Relaxed structures: amorphous Hf68Ba32 oxynitride with 5% N

A learned potential made each cell by melting and quenching, and DFT then relaxed it at 0 K.

A cell of the glass, with its volume free (Ba12Hf26N4O58), relaxed in r2SCAN+rVV10:
100
Lattice="11.5037 0 0 0 11.5037 0 0 0 11.5037" pbc="T T T"
O 6.882 7.019 0.002
Ba 3.773 11.448 0.191
Hf 3.007 6.373 0.339
O 1.097 1.265 0.447
O 8.588 2.114 0.751
Ba 8.875 4.842 0.868
O 1.366 5.202 0.874
O 4.63 5.337 0.916
N 4.282 8.097 0.907
O 11.154 3.36 1.112
Hf 0.133 7.153 1.143
Hf 10.562 1.459 1.31
O 5.808 1.187 1.661
Hf 5.926 6.897 1.768
O 2.239 2.995 1.948
O 10.749 8.845 1.853
Hf 6.323 10.395 1.969
O 1.961 7.349 2.222
O 7.083 8.537 2.206
Hf 7.631 1.619 2.522
Hf 0.811 4.189 2.678
O 7.049 5.484 2.747
O 0.115 0.462 2.826
Ba 4.55 3.609 2.797
O 11.239 6.021 2.848
Hf 3.45 8.601 2.851
O 4.53 10.352 2.919
N 7.815 11.217 2.986
O 9.629 2.02 3.118
O 1.88 9.914 3.36
Hf 11.428 9.97 3.377
O 4.87 7.308 3.505
Ba 2.675 0.854 3.602
O 6.937 2.814 4.027
O 2.167 5.107 3.952
Ba 8.68 7.842 4.109
O 0.285 3.251 4.443
Hf 1.07 6.863 4.377
Hf 10.794 1.331 4.653
Hf 7.204 4.747 4.705
O 11.312 8.397 4.675
O 9.141 5.185 4.827
O 5.165 4.777 4.862
O 2.798 7.805 4.863
O 10.321 10.896 4.862
O 3.418 2.871 5.014
Hf 4.522 6.657 5.445
O 6.688 6.7 5.638
O 1.04 0.912 5.793
Ba 7.435 0.285 5.925
Hf 2.002 4.079 5.855
O 0.405 5.703 5.881
O 9.699 2.214 6.069
Hf 10.308 4.177 6.077
O 8.127 9.214 6.133
Hf 4.894 3.393 6.498
O 6.933 4.027 6.672
N 3.457 5.288 6.768
Ba 3.426 10.041 6.768
O 4.78 7.959 6.884
O 5.069 1.453 7.019
Ba 10.499 9.614 7.11
O 0.461 3.544 7.169
Hf 6.845 8.203 7.223
O 5.911 10.244 7.338
O 2.778 2.768 7.417
Hf 1.037 1.659 7.667
O 9.519 4.556 7.825
O 8.371 6.98 7.945
O 1.41 8.669 8.178
Hf 7.538 5.212 8.302
O 11.192 0.306 8.416
O 8.081 0.017 8.61
N 5.02 3.714 8.664
Hf 3.998 5.423 8.734
O 2.372 0.535 8.825
Hf 4.018 1.858 8.809
O 5.857 6.42 8.882
Ba 0.028 5.868 9.01
Hf 6.395 10.789 9.183
Ba 9.241 2.095 9.257
O 7.013 8.825 9.26
O 4.244 9.639 9.63
O 0.56 2.477 9.753
Hf 2.379 8.783 9.827
O 5.431 0.904 9.881
O 7.908 4.307 10.004
O 3.695 7.116 9.999
O 2.522 4.886 10.132
Hf 0.556 0.291 10.291
Hf 5.531 8.038 10.41
O 3.405 2.382 10.789
O 1.561 10.211 10.901
O 1.355 7.49 11.027
O 10.305 0.136 11.245
Ba 5.967 3.172 11.156
Hf 1.696 3.225 11.348
O 10.239 6.693 11.357
Ba 8.832 9.038 11.355
O 6.364 10.131 11.401

A cell of the glass, with its volume free (Ba12Hf25N2O59), relaxed in r2SCAN+rVV10:
98
Lattice="11.4048 0 0 0 11.4048 0 0 0 11.4048" pbc="T T T"
Hf 6.772 2.708 0.359
Ba 3.501 5.93 0.421
O 4.694 3.342 0.484
O 2.775 1.489 0.6
Hf 1.1 2.665 0.572
O 4.648 10.248 0.637
O 6.883 0.64 0.666
Ba 10.92 7.721 0.867
O 8.58 3.286 1.212
O 6.078 6.681 1.152
Hf 6.096 8.718 1.418
O 10.977 3.872 1.489
O 11.399 1.246 1.563
O 1.943 10.224 1.672
O 8.136 8.302 1.871
O 2.12 3.668 2.006
Hf 3.966 2.557 2.232
O 1.767 6.557 2.155
O 10.6 9.905 2.211
O 6.229 2.714 2.393
O 4.405 8.354 2.392
O 8.729 0.599 2.614
O 4.634 0.659 2.678
Hf 9.823 2.364 2.718
Ba 8.032 5.676 2.73
Hf 0.672 5.12 2.84
Hf 3.655 10.272 2.755
Hf 6.656 0.792 2.881
Hf 8.743 9.869 2.919
O 6.563 10.123 2.891
O 10.478 6.351 2.965
Hf 0.488 11.3 3.135
O 4.091 3.69 3.774
N 2.339 0.361 3.858
O 8.96 3.488 4.046
O 10.916 1.387 4.17
Ba 3.908 6.57 4.386
O 3.573 9.373 4.59
O 8.944 9.455 4.748
O 6.87 0.865 4.801
O 0.868 4.905 4.752
O 6.676 6.393 4.893
O 0.506 9.997 4.865
Ba 6.257 3.43 5.234
Ba 10.824 7.618 5.178
Hf 2.289 10.621 5.506
Ba 2.34 2.832 5.58
Ba 5.906 10.015 5.665
Ba 9.143 0.422 6.116
O 4.118 0.375 6.329
Ba 10.025 4.068 6.316
O 3.883 4.712 6.285
Hf 7.141 6.856 6.744
O 9.113 6.443 6.862
O 7.595 8.889 7.136
O 1.522 0.22 7.221
O 7.824 2.494 7.182
O 5.074 7.356 7.18
O 2.88 9.434 7.372
O 6.608 5.033 7.521
O 0.701 3.476 7.788
Hf 4.523 5.435 7.913
O 0.045 6.479 7.895
Hf 3.49 11.344 8.073
O 10.5 0.583 8.3
Ba 0.481 9.479 8.443
O 2.81 1.874 8.505
Hf 0.687 1.614 8.702
Hf 7.168 3.362 8.764
N 2.815 6.347 8.757
Hf 3.907 8.217 8.772
O 5.129 9.99 8.752
O 4.897 3.74 8.905
O 9.05 4.513 8.941
Hf 1.21 5.126 8.902
Hf 9.701 6.449 8.932
O 7.648 7.035 8.962
Hf 7.835 9.107 9.066
O 7.671 11.042 9.405
O 9.727 8.552 9.51
O 5.112 6.941 9.885
O 5.965 1.834 9.967
O 4.008 0.399 10.075
Hf 3.889 2.524 10.115
O 2.61 9.155 10.126
O 1.126 0.162 10.175
O 8.368 2.525 10.293
O 11.197 5.535 10.292
O 11.12 2.634 10.406
O 2.189 3.776 10.437
Hf 5.935 11.132 10.477
O 6.772 4.483 10.674
Hf 6.876 6.417 10.748
Ba 9.657 0.372 10.914
Hf 9.633 4.055 10.938
O 6.771 9.003 10.874
O 8.911 6.064 11.192
Hf 2.637 10.806 11.278

A cell of the glass, with its volume free (Ba12Hf26N4O58), relaxed in r2SCAN+rVV10:
100
Lattice="11.5858 0 0 0 11.5858 0 0 0 11.5858" pbc="T T T"
Hf 3.227 6.6 0.209
O 4.611 8.127 0.158
Ba 5.761 4.754 0.295
O 1.05 1.814 0.703
O 7.928 9.028 0.65
O 7.432 2.921 0.883
O 2.738 4.667 1.041
Hf 8.435 7.179 1.082
O 9.747 11.08 1.217
O 4.824 2.172 1.313
Hf 2.852 2.625 1.382
Hf 7.737 10.733 1.791
Ba 0.714 10.775 1.841
O 5.691 10.532 1.945
Ba 9.902 2.353 2.097
O 8.715 5.41 2.241
Hf 4.783 8.38 2.197
N 3.475 6.877 2.316
O 0.449 5.587 2.421
O 6.595 7.117 2.384
O 3.197 9.746 2.376
O 9.813 7.775 2.498
O 2.787 0.843 2.571
O 7.848 0.946 2.643
Hf 6.421 2.337 2.654
O 5.59 4.315 2.859
Hf 2.295 5.414 3.15
O 2.495 3.33 3.308
Hf 10.363 5.899 3.448
Hf 4.246 11.163 3.417
Hf 7.028 5.493 3.582
O 7.935 9.815 3.693
O 0.075 1.271 3.759
O 5.288 1.268 3.943
O 7.717 3.483 3.902
Hf 9.726 8.811 4.229
O 10.575 4.087 4.346
O 5.063 9.328 4.259
Hf 1.923 1.534 4.384
N 11.126 10.184 4.401
O 11.037 7.248 4.751
O 8.685 5.793 4.945
O 2.341 6.01 5.034
O 2.964 11.425 4.972
Ba 1.797 8.747 5.12
Ba 4.63 3.574 5.233
O 9.099 1.553 5.251
Hf 10.774 0.292 5.368
O 6.155 5.844 5.391
Hf 6.715 9.429 5.419
Hf 9.014 3.643 5.476
O 2.286 2.864 5.823
N 8.56 8.468 5.931
O 0.833 0.772 6.343
O 6.907 2.683 6.426
O 6.478 11.084 6.509
Hf 7.863 0.906 6.713
Hf 7.631 6.628 6.66
Ba 0.056 5.938 6.923
O 6.175 8.146 6.876
O 9.484 11.175 6.905
O 10.665 3.049 6.981
O 8.55 4.597 7.257
Ba 4.113 6.653 7.281
Hf 1.12 2.581 7.393
Ba 3.701 11.217 7.43
O 11.396 8.542 7.468
O 2.893 8.888 7.495
Hf 9.609 9.182 7.618
O 4.761 3.991 7.71
Hf 6.717 3.763 8.18
O 1.883 4.334 8.252
O 8.829 7.366 8.33
O 6.698 5.808 8.4
O 2.587 1.768 8.512
O 8.131 1.814 8.487
Hf 9.876 3.041 8.89
Hf 3.519 3.605 9.23
O 10.47 4.904 9.236
O 0.115 2.257 9.254
Ba 1.245 9.11 9.53
O 9.18 9.891 9.461
Hf 8.697 5.923 9.718
O 5.739 2.731 9.786
O 8.105 3.958 9.859
Ba 6.695 8.838 10.007
O 2.655 11.175 10.097
O 3.806 5.382 10.187
Hf 1.437 1.147 10.357
O 0 11.277 10.641
O 9.549 1.805 10.67
Hf 7.478 2.003 10.733
Hf 9.56 11.306 10.845
O 3.038 2.485 10.89
O 7.284 6.582 11.04
N 7.401 0.052 11.234
O 1.542 7.212 11.197
O 9.805 6.563 11.287
Ba 4.672 0.047 11.448
Ba 0.282 5.009 11.381

A cell of the glass, with its volume free (Ba12Hf25N2O59), relaxed in r2SCAN+rVV10:
98
Lattice="11.5577 0 0 0 11.5577 0 0 0 11.5577" pbc="T T T"
Hf 6.905 1.316 0.177
Ba 10.556 1.431 0.19
O 7.091 5.411 0.237
O 2.36 6.617 0.381
O 5.798 3.113 0.574
O 10.051 5.062 0.729
Ba 4.583 10.242 0.892
O 8.335 2.512 1.058
Ba 3.332 2.365 1.177
O 5.374 7.574 1.373
Ba 9.356 9.335 1.444
O 5.83 0.673 1.684
O 0.296 3.261 1.704
O 2.312 9.322 1.651
O 11.257 11.139 1.653
Hf 4.011 6.072 1.767
Hf 7.201 3.977 1.907
O 2.927 0.248 2.61
Hf 10.585 4.378 2.638
O 5.685 5.228 2.717
Hf 1.198 10.61 2.686
O 3.323 4.312 2.884
O 8.583 5.025 2.963
O 7.802 10.583 3.056
O 3.016 6.863 3.278
O 0.177 5.832 3.424
Hf 6.665 0.489 3.531
N 6.648 2.715 3.522
O 9.339 7.807 3.669
O 9.951 2.927 4.108
N 0.585 9.229 4.069
Hf 5.082 3.97 4.228
Hf 2.085 5.315 4.254
O 5.09 11.083 4.284
O 1.09 0.546 4.417
Hf 3.36 0.498 4.536
Hf 8.105 6.373 4.464
Ba 4.455 8.536 4.603
Hf 11.07 7.55 4.667
O 1.12 3.596 4.89
O 4.073 2.295 4.973
O 7.806 0.881 5.183
Hf 11.474 2.023 5.161
O 6.89 4.69 5.236
Hf 7.978 2.805 5.266
O 6.795 7.594 5.307
O 3.818 5.095 5.45
O 9.617 6.1 5.657
Ba 8.406 9.918 5.703
O 2.782 10.608 5.74
O 1.174 6.5 5.83
Hf 0.699 10.225 5.842
O 10.783 0.148 6.222
O 10.74 8.76 6.227
O 9.514 2.787 6.715
O 0.562 2.246 7.11
O 3.969 7.685 7.092
O 6.837 2.684 7.167
Ba 2.861 3.337 7.166
Ba 5.921 5.935 7.204
Ba 11.022 4.868 7.343
O 1.442 9.176 7.42
Hf 2.126 7.309 7.458
Hf 10.615 1.172 8
O 6.176 11.361 8.004
O 8.517 9.484 8.3
O 3.459 0.966 8.35
Hf 8.342 2.912 8.519
O 2.425 5.507 8.53
Ba 4.183 9.79 8.542
O 8.715 0.837 8.585
Hf 5.411 1.545 8.688
O 4.776 3.521 8.968
Ba 10.736 8.638 9.006
O 0.108 0.012 9.193
O 10.293 2.871 9.251
O 7.851 4.763 9.301
Hf 7.559 10.73 9.34
O 1.905 7.736 9.496
Hf 1.968 0.525 9.647
O 10.512 6.024 9.552
O 5.509 6.239 9.727
O 6.967 2.427 9.928
Hf 3.427 6.369 10.14
O 6.367 9.409 10.363
O 5.308 0.64 10.488
Hf 5.926 4.265 10.463
O 2.487 10.491 10.634
O 4.142 8.148 10.673
O 1.692 2.042 10.76
Hf 8.982 5.787 10.772
Ba 0.679 4.585 11.004
O 8.316 7.62 11.008
Hf 6.238 7.57 11.117
O 8.232 11.452 11.184
Hf 1.78 8.605 11.424
O 4.117 4.932 11.477
O 11.454 8.653 11.463

A cell of the glass, with its volume free (Ba12Hf26N4O58), relaxed in r2SCAN+rVV10:
100
Lattice="11.5244 0 0 0 11.5244 0 0 0 11.5244" pbc="T T T"
Hf 0.635 3.627 0.211
N 0.578 1.68 0.312
O 9.246 6.868 0.681
Ba 2.021 7.139 0.733
O 3.257 9.387 0.714
O 3.361 1.474 0.799
N 6.807 0.846 0.881
Hf 6.355 2.924 1.044
O 7.254 8.472 0.98
Hf 5.259 8.616 0.963
O 5.217 4.535 1.208
O 10.661 4.683 1.161
Ba 9.451 1.494 1.383
O 9.514 10.346 1.416
Hf 4.851 0.291 1.55
O 0.148 8.37 1.651
O 0.781 11.161 1.738
O 1.55 3.585 2.028
Hf 1.899 1.398 2.124
O 4.614 7.184 2.109
Hf 10.502 6.88 2.3
O 5.414 10.06 2.379
O 7.705 3.392 2.491
Ba 7.1 5.993 2.452
Hf 11.103 9.932 2.849
O 0.845 6.147 2.878
O 3.283 0.051 3.029
N 5.317 1.906 2.952
Ba 3.619 4.677 3.32
O 10.843 2.392 3.4
Hf 0.024 4.293 3.358
O 9.753 8.305 3.463
Ba 7.669 10.077 3.589
O 9.887 5.45 3.664
Ba 3.185 9.082 3.7
O 9.925 11.273 4.009
O 2.499 2.231 4.05
Hf 6.685 2.834 4.152
O 0.756 9.69 4.398
Hf 4.127 1.022 4.693
O 6.117 4.652 4.673
Hf 10.266 1.361 5.029
O 8.374 2.19 5.077
O 0.717 4.357 5.175
O 4.537 10.619 5.433
Ba 0.033 7.392 5.573
O 5.794 1.754 5.67
O 3.635 4.12 5.853
O 0.458 1.446 5.979
Hf 1.955 2.91 6.037
Ba 8.917 4.896 6.012
O 2.516 8.075 5.995
O 7.306 11.014 6.214
O 3.183 1.321 6.492
Ba 1.643 10.752 6.725
Hf 5.301 4.763 6.808
O 6.756 6.145 6.922
O 9.506 1.137 7.012
Hf 7.392 1.413 6.966
O 9.312 7.288 6.992
Hf 5.599 10.309 7.155
O 7.107 3.454 7.251
O 10.538 3.856 7.726
O 11.516 9.058 7.741
O 4.177 6.218 7.782
Hf 2.848 7.587 7.796
O 6.8 8.908 7.898
O 1.723 3.309 8.014
O 1.061 6.468 7.953
Ba 9.247 10.222 7.978
Hf 7.833 7.217 8.195
O 3.889 9.459 8.157
O 5.894 0.405 8.297
Hf 10.085 2.106 8.73
O 5.175 3.99 8.677
Hf 0.538 4.712 8.758
N 8.112 1.797 9.163
Ba 3.466 1.899 9.379
Hf 7.063 3.574 9.368
O 8.071 5.451 9.386
Hf 11.412 8.018 9.366
O 10.952 0.521 9.508
O 9.225 8.049 9.649
O 2.006 8.177 9.76
O 2.15 11.128 9.973
O 11.123 6.105 10.125
O 10.637 3.567 10.24
Hf 3.527 9.639 10.233
Hf 6.737 0.45 10.409
O 1.883 4.513 10.45
O 8.087 10.503 10.387
Ba 4.356 5.486 10.455
O 5.817 2.463 10.566
O 4.798 8.007 10.6
O 11.064 9.471 10.75
O 4.999 10.962 10.912
Hf 9.445 5.247 10.983
Hf 0.519 11.299 11.041
O 7.896 3.907 11.398
Hf 8.928 9.086 11.496

A cell of the glass, with its volume free (Ba12Hf25N2O59), relaxed in r2SCAN+rVV10:
98
Lattice="11.5911 0 0 0 11.5911 0 0 0 11.5911" pbc="T T T"
Hf 1.922 0.788 0.029
O 3.65 1.765 0.081
O 3.459 4.768 0.115
Ba 8.695 6.136 0.121
Hf 7.651 9.303 0.097
Hf 4.948 3.381 0.157
O 6.258 4.951 0.725
O 6.546 7.692 0.671
O 11.032 4.841 0.981
O 1.044 2.501 1.171
Ba 1.382 8.785 1.238
O 9.081 8.618 1.456
O 6.365 10.187 1.49
Ba 7.679 1.136 1.786
O 3.801 8.207 1.798
O 1.404 11.545 1.847
O 9.989 2.55 1.88
O 5.404 2.943 2.141
Ba 2.319 4.45 2.332
Hf 5.628 8.427 2.362
O 10.043 11.563 2.474
Hf 11.584 1.223 2.554
O 8.468 5.073 2.612
Hf 10.287 4.382 2.734
Hf 6.41 4.887 2.693
Hf 9.825 9.686 2.894
O 6.36 6.779 3.271
O 11.469 8.93 3.537
Ba 3.342 10.905 3.541
O 4.561 4.59 3.828
O 5.853 0.596 3.894
O 0.038 3.129 3.868
O 3.148 1.966 4.007
Hf 5.116 2.45 4.123
O 7.054 3.462 4.196
O 10.942 5.71 4.17
O 5.459 9.34 4.204
O 8.491 9.82 4.333
O 0.558 0.635 4.407
Hf 6.735 10.66 5.026
Ba 8.304 7.211 5.065
Hf 1.538 2.186 5.192
O 3.183 6.923 5.245
O 1.952 4.271 5.413
Hf 3.842 5.177 5.643
Ba 0.994 8.088 5.694
Hf 11.318 4.535 5.753
O 7.788 0.603 5.946
O 2.79 10.147 5.923
O 6.152 5.803 6.039
Hf 7.102 4.126 6.074
N 5.178 3.029 6.206
Ba 10.228 0.047 6.307
O 9.219 4.705 6.335
O 5.271 11.259 6.44
O 0.006 2.705 6.621
O 7.096 9.291 6.627
Ba 4.684 8.308 6.706
O 2.053 1.213 6.852
Hf 6.442 1.213 7.296
O 0.022 5.701 7.269
Hf 3.438 11.408 7.301
O 7.316 3.036 7.744
O 3.886 5.322 7.683
N 9.113 7.472 7.806
O 0.661 8.975 8.12
Hf 4.361 3.398 8.218
Hf 9.742 5.631 8.271
O 4.629 1.291 8.355
Hf 7.892 9.031 8.441
Hf 0.854 2.021 8.47
O 10.726 0.965 8.559
O 3.59 9.958 8.643
O 9.476 10.214 8.559
O 2.515 3.183 8.738
O 7.374 0.823 8.981
Hf 10.638 8.449 9.236
O 1.772 0.435 9.464
Ba 1.667 5.517 9.515
O 8.582 4.611 9.568
Hf 1.856 9.756 9.662
Hf 7.606 2.764 9.786
O 0.114 3.409 9.79
O 5.552 3.798 9.754
O 10.834 6.521 9.756
O 6.453 9.187 9.846
Hf 10.001 0.025 10.181
O 8.877 8.389 10.336
O 2.134 7.974 10.453
O 11.389 9.937 10.493
Ba 5.212 11.442 10.587
O 9.275 2.102 10.714
Ba 4.655 6.937 10.889
O 6.538 2.089 11.338
O 8.447 11.116 11.342
O 11.399 0.909 11.396
O 2.699 10.533 11.394
Hf 10.938 2.937 11.555
